Relaxed crystal structures

KTiTaO5 (Pnma), relaxed in HSE06:
{"group": "Pnma", "cell": {"a": 6.42, "b": 3.783, "c": 18.687}, "sites": [["K", "4c", 0.2224, 0.25, 0.1964], ["Ti", "4c", 0.18, 0.25, 0.5344], ["Ta", "4c", 0.2258, 0.25, 0.8923], ["O", "4c", 0.0338, 0.25, 0.6184], ["O", "4c", 0.1586, 0.25, 0.7995], ["O", "4c", 0.2631, 0.25, 0.4217], ["O", "4c", 0.3543, 0.25, 0.0088], ["O", "4c", 0.4326, 0.25, 0.5719]]}

TiTaReOs (F-43m), relaxed in HSE06:
{"group": "F-43m", "cell": {"a": 6.264}, "sites": [["Ti", "4a", 0, 0, 0], ["Ta", "4b", 0.5, 0.5, 0.5], ["Re", "4c", 0.25, 0.25, 0.25], ["Os", "4d", 0.75, 0.75, 0.75]]}

TiTaOs4AlSi (P4/mmm), relaxed in HSE06:
{"group": "P4/mmm", "cell": {"a": 4.3, "c": 6.085}, "sites": [["Ti", "1a", 0, 0, 0], ["Si", "1c", 0.5, 0.5, 0], ["Ta", "1d", 0.5, 0.5, 0.5], ["Al", "1b", 0, 0, 0.5], ["Os", "4i", 0, 0.5, 0.2444]]}

TiTaRu4AlSi (P4/mmm), relaxed in HSE06:
{"group": "P4/mmm", "cell": {"a": 4.267, "c": 6.034}, "sites": [["Ti", "1a", 0, 0, 0], ["Si", "1c", 0.5, 0.5, 0], ["Ta", "1d", 0.5, 0.5, 0.5], ["Al", "1b", 0, 0, 0.5], ["Ru", "4i", 0, 0.5, 0.2446]]}

TiTaRu4AlSi (R3m), relaxed in HSE06:
{"group": "R3m", "cell": {"a": 4.27, "c": 20.913}, "sites": [["Ti", "3a", 0, 0, 0], ["Ru", "3a", 0, 0, 0.1235], ["Al", "3a", 0, 0, 0.2519], ["Ru", "3a", 0, 0, 0.3763], ["Ta", "3a", 0, 0, 0.5006], ["Ru", "3a", 0, 0, 0.6268], ["Si", "3a", 0, 0, 0.7474], ["Ru", "3a", 0, 0, 0.874]]}

TiTaRu4GaGe (P4/mmm), relaxed in HSE06:
{"group": "P4/mmm", "cell": {"a": 4.297, "c": 6.078}, "sites": [["Ti", "1a", 0, 0, 0], ["Ge", "1c", 0.5, 0.5, 0], ["Ta", "1d", 0.5, 0.5, 0.5], ["Ga", "1b", 0, 0, 0.5], ["Ru", "4i", 0, 0.5, 0.2467]]}

TiTaIrPtSi2 (Pmm2), relaxed in PBEsol:
{"group": "Pmm2", "cell": {"a": 4.151, "b": 4.154, "c": 5.87}, "sites": [["Ti", "1a", 0, 0, 0], ["Si", "1d", 0.5, 0.5, 0.003], ["Ta", "1d", 0.5, 0.5, 0.4967], ["Si", "1a", 0, 0, 0.4908], ["Ir", "1b", 0, 0.5, 0.2486], ["Pt", "1c", 0.5, 0, 0.7489]]}

TiTaIrPtSi2 (Pmm2), relaxed in HSE06:
{"group": "Pmm2", "cell": {"a": 4.157, "b": 4.158, "c": 5.878}, "sites": [["Ti", "1a", 0, 0, 0], ["Si", "1d", 0.5, 0.5, 0.0023], ["Ta", "1d", 0.5, 0.5, 0.4956], ["Si", "1a", 0, 0, 0.4905], ["Ir", "1b", 0, 0.5, 0.248], ["Pt", "1c", 0.5, 0, 0.7483]]}

TaIrSi (Pnma), no spin, relaxed in HSE06:
{"group": "Pnma", "cell": {"a": 6.395, "b": 3.773, "c": 7.249}, "sites": [["Ta", "4c", 0.0233, 0.25, 0.6717], ["Ir", "4c", 0.1441, 0.25, 0.0654], ["Si", "4c", 0.7686, 0.25, 0.1239]]}

TiPtSi (Pnma), no spin, relaxed in HSE06:
{"group": "Pnma", "cell": {"a": 6.343, "b": 3.772, "c": 7.325}, "sites": [["Ti", "4c", 0.0267, 0.25, 0.6734], ["Pt", "4c", 0.1465, 0.25, 0.0654], ["Si", "4c", 0.7566, 0.25, 0.1242]]}

TiTaIrPtGe2 (Pmm2), relaxed in HSE06:
{"group": "Pmm2", "cell": {"a": 4.208, "b": 4.212, "c": 5.951}, "sites": [["Ti", "1a", 0, 0, 0], ["Ge", "1d", 0.5, 0.5, -0.001], ["Ta", "1d", 0.5, 0.5, 0.493], ["Ge", "1a", 0, 0, 0.4913], ["Ir", "1b", 0, 0.5, 0.2473], ["Pt", "1c", 0.5, 0, 0.7458]]}

TiTaIrPtGe2 (R3m), relaxed in HSE06:
{"group": "R3m", "cell": {"a": 4.211, "c": 20.595}, "sites": [["Ti", "3a", 0, 0, 0], ["Ir", "3a", 0, 0, 0.1231], ["Ge", "3a", 0, 0, 0.2487], ["Ta", "3a", 0, 0, 0.4972], ["Pt", "3a", 0, 0, 0.624], ["Ge", "3a", 0, 0, 0.7485]]}

TiTaIrPtGe2 (Pmc21), relaxed in HSE06:
{"group": "Pmc2_1", "cell": {"a": 3.861, "b": 7.456, "c": 6.409}, "sites": [["Ta", "2a", 0, 0.4307, 0.025], ["Pt", "2a", 0, 0.8183, 0.1432], ["Ge", "2a", 0, 0.8694, 0.7462], ["Ti", "2b", 0.5, 0.0711, 0.9668], ["Ir", "2b", 0.5, 0.6891, 0.8553], ["Ge", "2b", 0.5, 0.6248, 0.2418]]}
